Relaxed structures from a DFT study of interstitial N at the Σ3 (111)[1-10] symmetric tilt grain boundary in CsCl-type NiAl

They can include metastable forms and reference structures, such as a clean host or a free molecule. Learned potentials proposed many of the starting structures, and made any amorphous part.

A slab (Al64NNi64), relaxed in r2SCAN with the first 20 atoms held:
129
Lattice="8.0999 0 0 4.05 7.0148 0 0 0 38.69" pbc="T T F"
Al 3.035 1.76 18.097
Al 7.085 1.76 18.097
Al 5.06 5.267 18.097
Al 9.11 5.267 18.097
Ni 5.06 2.929 18.69
Ni 9.11 2.929 18.69
Ni 7.085 6.436 18.69
Ni 11.135 6.436 18.69
Al 1.01 0.59 19.867
Al 5.06 0.59 19.867
Al 3.035 4.098 19.867
Al 7.085 4.098 19.867
Ni 5.06 2.929 21.057
Ni 9.11 2.929 21.057
Ni 7.085 6.436 21.057
Ni 11.135 6.436 21.057
Al 3.035 1.76 21.625
Al 7.085 1.76 21.625
Al 5.06 5.267 21.625
Al 9.11 5.267 21.625
Al 5.061 2.925 6.522
Al 9.111 2.925 6.522
Al 7.086 6.432 6.522
Al 11.136 6.432 6.522
Ni 1.011 0.583 7.366
Ni 5.061 0.583 7.366
Ni 3.036 4.091 7.366
Ni 7.086 4.091 7.366
Al 3.036 1.753 8.04
Al 7.086 1.753 8.04
Al 5.061 5.261 8.04
Al 9.111 5.261 8.04
Ni 5.061 2.922 8.955
Ni 9.111 2.922 8.955
Ni 7.086 6.429 8.955
Ni 11.136 6.429 8.955
Al 1.011 0.585 9.781
Al 5.061 0.585 9.781
Al 3.036 4.092 9.781
Al 7.086 4.092 9.781
Ni 3.036 1.755 10.59
Ni 7.086 1.755 10.591
Ni 5.061 5.263 10.59
Ni 9.111 5.263 10.59
Al 5.061 2.924 11.422
Al 9.111 2.924 11.422
Al 7.086 6.431 11.422
Al 11.136 6.431 11.422
Ni 1.011 0.589 12.27
Ni 5.061 0.589 12.269
Ni 3.036 4.096 12.269
Ni 7.086 4.096 12.269
Al 3.036 1.757 13.082
Al 7.086 1.757 13.083
Al 5.061 5.264 13.082
Al 9.111 5.264 13.082
Ni 5.06 2.925 13.886
Ni 9.111 2.925 13.886
Ni 7.085 6.432 13.886
Ni 11.135 6.432 13.886
Al 1.01 0.588 14.749
Al 5.06 0.588 14.75
Al 3.035 4.095 14.75
Al 7.085 4.095 14.749
Ni 3.035 1.757 15.568
Ni 7.085 1.757 15.568
Ni 5.06 5.264 15.568
Ni 9.11 5.264 15.568
Al 5.06 2.927 16.341
Al 9.11 2.927 16.341
Al 7.085 6.434 16.341
Al 11.135 6.434 16.341
Ni 1.01 0.59 17.281
Ni 5.06 0.59 17.282
Ni 3.035 4.098 17.282
Ni 7.085 4.098 17.282
Ni 1.01 0.59 22.465
Ni 5.06 0.589 22.46
Ni 3.037 4.096 22.457
Ni 7.085 4.097 22.459
Al 5.062 2.925 23.397
Al 9.11 2.929 23.399
Al 7.087 6.433 23.399
Al 11.133 6.433 23.399
Ni 3.038 1.756 24.147
Ni 5.062 5.261 24.147
Ni 7.086 1.756 24.158
Ni 9.108 5.265 24.162
Al 1.009 0.588 24.987
Al 5.058 0.587 24.994
Al 3.033 4.097 24.983
Al 7.085 4.097 24.994
Ni 5.062 2.926 25.842
Ni 9.105 2.932 25.852
Ni 7.08 6.436 25.855
Ni 11.128 6.436 25.853
Al 3.037 1.76 26.637
Al 7.086 1.756 26.65
Al 5.058 5.261 26.637
Al 9.105 5.267 26.663
Ni 3.03 4.097 27.45
Ni 1.016 0.583 27.458
Ni 5.06 0.593 27.483
Ni 7.08 4.093 27.484
Al 5.066 2.922 28.337
Al 9.114 2.926 28.329
Al 7.095 6.427 28.338
Al 11.136 6.429 28.329
Ni 3.049 1.744 29.094
Ni 7.107 1.743 29.128
Ni 5.077 5.256 29.096
Ni 9.113 5.261 29.174
Al 1.029 0.576 29.907
Al 5.056 0.588 29.946
Al 3.042 4.09 29.896
Al 7.082 4.097 29.946
Ni 9.106 2.97 30.834
Ni 11.093 6.411 30.834
Ni 5.014 2.95 30.913
Ni 7.108 6.418 30.883
Al 7.266 1.65 31.614
Al 2.973 1.785 31.596
Al 5.003 5.3 31.597
Al 9.018 5.316 31.755
Ni 1.103 0.531 32.202
Ni 2.936 4.15 32.17
Ni 5.033 0.823 32.26
Ni 6.867 3.997 32.26
N 5.891 2.444 32.602
